Relaxed surfaces of NaV2O5 (C2/m)

Miller indices refer to the conventional cell with roughly a = 15.8 Å, b = 3.6 Å, c = 9.9 Å, beta = 133.2°. A slab's termination, or an adsorbate's site, needn't be the most stable one. Unless it was free, the lattice is the bulk crystal's, which may come from another functional.

A (40-3) slab (16 Na, 80 O and 32 V atoms), relaxed in r2SCAN with the first 42 atoms held:
128
Lattice="7.2416 0 0 -1.8196 17.7472 0 0 0 27.5975" pbc="T T F"
V 1.799 14.74 11.494
V 5.42 14.74 11.494
O 1.804 9.479 11.604
O 5.425 9.479 11.604
Na 1.807 1.144 12.202
Na 5.428 1.144 12.202
O -0.01 10.557 12.799
O 3.611 10.557 12.799
V -0.005 5.296 12.909
V 3.616 5.296 12.909
O 1.806 4.714 13.039
O 5.426 4.714 13.039
O 1.797 17.53 13.05
O 5.418 17.53 13.05
O -0.006 6.869 13.219
O 3.615 6.869 13.219
O 1.8 14.827 13.295
O 5.42 14.827 13.295
V 1.801 10.301 13.384
V 5.421 10.301 13.384
Na -0.011 13.357 13.799
Na 3.61 13.357 13.799
V 1.799 16.413 14.214
V 5.42 16.413 14.214
O 1.8 11.887 14.303
O 5.421 11.887 14.303
O 1.805 2.098 14.379
O 5.425 2.098 14.379
O 1.803 9.184 14.548
O 5.424 9.184 14.548
O -0.007 4.253 14.559
O 3.614 4.253 14.559
V 1.803 3.671 14.689
V 5.424 3.671 14.689
O -0.011 16.158 14.799
O 3.609 16.158 14.799
Na -0.009 7.823 15.396
Na 3.612 7.823 15.396
O 1.795 17.235 15.993
O 5.416 17.235 15.993
V 1.8 11.974 16.103
V 5.421 11.974 16.103
Na 1.79 17.05 6.89
O 5.422 8.49 7.958
O 1.791 8.562 7.967
O -0.165 17.009 7.974
O 3.658 17.052 8.046
O 0.074 6.449 8.131
O 3.519 6.46 8.118
O 3.448 1.28 8.319
V -0.004 8.026 8.34
V 3.6 8.032 8.337
O 3.647 14.32 8.43
O -0.045 14.098 8.555
V 1.785 0.786 8.799
O 0.1 1.685 8.789
V 5.352 1.102 8.947
Na 5.437 12.352 9.141
Na 1.769 12.342 9.164
V 3.627 15.731 9.235
V -0.039 15.542 9.308
O 5.251 3.04 9.56
O 1.936 3.442 9.716
O 1.829 15.743 9.736
O -0.009 10.916 9.813
O 3.603 10.928 9.813
O 5.386 15.801 9.835
Na 1.759 6.171 10.033
O 0.006 8.139 10.068
O 3.596 8.148 10.062
V 0.013 3.22 10.168
O 1.926 0.226 10.288
O 5.248 0.304 10.313
V 3.602 3.506 10.35
O 3.713 5.119 10.978
V 0.007 9.802 11.007
V 3.6 9.809 11.003
O -0.045 5.028 11.129
Na 5.428 6.996 11.056
O 5.405 13.151 11.235
O -0.009 15.209 11.247
O 3.602 15.248 11.247
O 1.814 13.149 11.256
O 0.004 2.378 11.518
O 3.588 2.586 11.677
O 1.831 6.382 15.921
O 5.415 6.59 16.079
O 1.785 13.566 16.342
O -0.002 11.467 16.35
O 3.609 11.505 16.35
O 5.437 13.563 16.362
Na -0.009 1.971 16.542
O 5.464 3.939 16.468
O 1.706 3.848 16.62
V 0 16.906 16.594
V 3.593 16.912 16.591
V 1.817 5.461 17.248
O 0.171 8.664 17.285
O 3.493 8.741 17.31
V 5.407 5.747 17.43
O 1.823 0.819 17.535
O 5.413 0.828 17.53
Na 3.661 2.796 17.565
O 5.455 10.914 17.763
O -0.004 15.786 17.785
O 3.609 15.798 17.785
O 3.483 5.526 17.882
O 1.771 10.971 17.862
O 0.168 5.927 18.038
V 3.639 11.172 18.289
V -0.028 10.984 18.363
Na 1.83 14.373 18.434
Na 5.404 14.363 18.457
V 0.067 7.865 18.65
O 5.319 7.283 18.809
V 3.634 8.181 18.798
O 3.645 12.616 19.042
O -0.047 12.394 19.167
V 1.819 0.935 19.261
V 5.423 0.941 19.257
O 1.971 7.687 19.279
O 1.9 2.507 19.479
O 5.345 2.518 19.466
O 3.629 0.406 19.631
O -0.002 0.478 19.64
O -0.059 9.662 19.551
O 3.765 9.705 19.624
Na 1.809 9.664 20.707

A (31-3) slab (12 Na, 60 O and 24 V atoms), relaxed in r2SCAN with the first 42 atoms held:
96
Lattice="9.1787 0 0 2.2389 9.1956 0 0 0 29.2984" pbc="T T F"
O 2.163 0.956 11.686
O 8.125 0.852 11.892
O 8.806 3.627 12.146
O 5.839 7.622 12.104
O 4.457 5.312 12.16
O 4.863 0.463 12.33
O 6.245 2.773 12.274
O 1.896 4.457 12.288
O 2.577 7.232 12.542
O 8.539 7.129 12.748
V 2.983 5.79 13.14
V 7.288 7.97 13.293
Na 0.712 0.253 13.433
Na 6.421 4.851 13.433
V 5.555 1.731 13.573
V 9.859 3.911 13.726
O 4.303 2.572 14.118
O 1.087 2.469 14.324
O 5.74 0.043 14.536
O 1.768 5.244 14.578
O 6.597 6.929 14.592
O 8.386 4.389 14.706
O 4.036 6.074 14.72
O 7.003 2.079 14.762
O 4.717 8.849 14.974
O 10.68 8.746 15.18
V 5.124 7.407 15.572
V 7.189 0.391 15.725
Na 2.853 1.87 15.865
Na 8.562 6.467 15.865
V 7.695 3.348 16.005
V 2.821 5.528 16.158
O 6.443 4.189 16.55
O 3.227 4.086 16.756
O 7.881 1.66 16.968
O 3.909 6.861 17.01
O 8.738 8.546 17.024
O 10.526 6.006 17.138
O 9.144 3.696 17.194
O 6.176 7.691 17.152
O 4.619 1.27 17.406
O 1.403 1.167 17.612
O 3.647 3.801 7.281
O 3.986 8.998 7.487
O 6.438 1.271 7.597
O 7.198 4.165 7.823
Na 2.455 1.886 8.003
O 2.789 6.41 8.037
V 7.462 2.703 8.404
V 3.269 4.774 8.516
V 3.43 8.004 8.653
Na 7.884 6.206 8.791
V 5.65 0.758 9.062
O 2.217 8.768 9.412
O 3.99 1.003 9.524
O 2.226 3.763 9.528
O 4.633 5.06 9.521
O 8.278 8.434 9.503
O 8.807 2.87 9.747
O 6.454 2.126 9.914
O 4.831 7.773 9.88
O 9.607 5.702 10.164
V 9.949 4.216 10.678
O 6.824 5.58 10.768
V 5.338 6.18 10.875
Na 10.021 7.852 11.046
V 3.335 0.016 11.106
Na 3.922 3.182 11.223
V 7.745 2.319 11.347
V 7.238 8.999 17.952
Na 11.061 8.136 18.075
V 9.409 2.107 18.192
Na 4.962 3.466 18.253
V 9.645 5.138 18.424
O 8.159 5.738 18.53
V 5.034 7.102 18.621
O 5.376 5.616 19.134
O 0.973 3.545 19.419
O 8.529 9.192 19.385
O 6.176 8.448 19.551
O 8.753 1.119 19.775
O 6.705 2.884 19.795
O 10.35 6.258 19.777
O 3.578 7.555 19.77
O 3.587 2.55 19.886
V 7.094 1.365 20.237
Na 7.099 5.112 20.507
V 2.374 3.314 20.645
V 2.535 6.544 20.783
V 7.52 8.615 20.894
Na 1.11 0.237 21.295
O 3.015 4.908 21.261
O 7.785 7.153 21.476
O 6.306 0.852 21.701
O 1.818 2.321 21.811
O 2.157 7.517 22.018
